Relaxed surfaces of ZnO (P63mc)

Miller indices refer to the conventional cell with roughly a = 3.3 Å, c = 5.2 Å. A slab's termination, or an adsorbate's site, needn't be the most stable one. Unless it was free, the lattice is the bulk crystal's, which may come from another functional.

A (10-10) slab (12 O and 12 Zn atoms), relaxed in HSE06+D4 with the first 12 atoms held:
24
Lattice="3.2354 5.2109 0 -3.2354 5.2109 0 0 0 20.4778" pbc="T T F"
O -1.618 7.176 5.726
O 1.618 7.176 5.726
Zn -1.618 5.369 6.088
Zn 1.618 5.369 6.088
Zn 0 2.588 6.515
Zn 0 7.799 6.515
O 0 4.549 6.695
O 0 9.76 6.695
O 0 1.936 8.481
O 0 7.147 8.481
Zn 0 5.184 8.632
Zn 0 10.395 8.632
Zn -1.618 7.79 9.339
Zn 1.618 7.79 9.339
O -1.618 4.541 9.489
O 1.618 4.541 9.489
O -1.618 7.161 11.276
O 1.618 7.161 11.276
Zn -1.618 5.198 11.452
Zn 1.618 5.198 11.452
Zn 0 2.762 11.89
Zn 0 7.973 11.89
O 0 4.571 12.237
O 0 9.782 12.237

A (10-10) slab with H added as an adsorbate (1 H, 12 O and 12 Zn atoms), relaxed in HSE06+D4 with the first 12 atoms held:
25
Lattice="3.2354 5.2109 0 -3.2354 5.2109 0 0 0 20.4778" pbc="T T F"
O -1.618 7.176 5.726
O 1.618 7.176 5.726
Zn -1.618 5.369 6.088
Zn 1.618 5.369 6.088
Zn 0 2.588 6.515
Zn 0 7.799 6.515
O 0 4.549 6.695
O 0 9.76 6.695
O 0 1.936 8.481
O 0 7.147 8.481
Zn 0 5.184 8.632
Zn 0 10.395 8.632
Zn -1.618 7.766 9.368
Zn 1.618 7.767 9.368
O -1.625 4.532 9.513
O 1.625 4.532 9.513
O -1.633 7.153 11.309
O 1.635 7.153 11.309
Zn -1.553 5.191 11.377
Zn 1.554 5.191 11.377
Zn 0.001 2.73 12.05
Zn 0 7.7 12.167
O 0.001 4.583 12.308
O 0.001 9.718 12.325
H 0 9.998 13.25

A (10-10) slab with H added as an adsorbate (1 H, 12 O and 12 Zn atoms, net moment 1 μB), relaxed in HSE06+D4 with the first 12 atoms held:
25
Lattice="3.2354 5.2109 0 -3.2354 5.2109 0 0 0 20.4778" pbc="T T F"
O -1.618 7.176 5.726
O 1.618 7.176 5.726
Zn -1.618 5.369 6.088
Zn 1.618 5.369 6.088
Zn 0 2.588 6.515
Zn 0 7.799 6.515
O 0 4.549 6.695
O 0 9.76 6.695
O 0 1.936 8.481
O 0 7.147 8.481
Zn 0 5.184 8.632
Zn 0 10.395 8.632
Zn -1.606 7.761 9.385
Zn 1.606 7.761 9.385
O -1.623 4.529 9.496
O 1.623 4.529 9.496
O -1.602 7.135 11.292
O 1.603 7.136 11.292
Zn -1.546 5.18 11.374
Zn 1.548 5.181 11.374
Zn 0.001 2.684 11.946
O 0.001 4.514 12.254
O 0.001 9.745 12.261
Zn 0 7.622 12.395
H 0 9.99 13.191
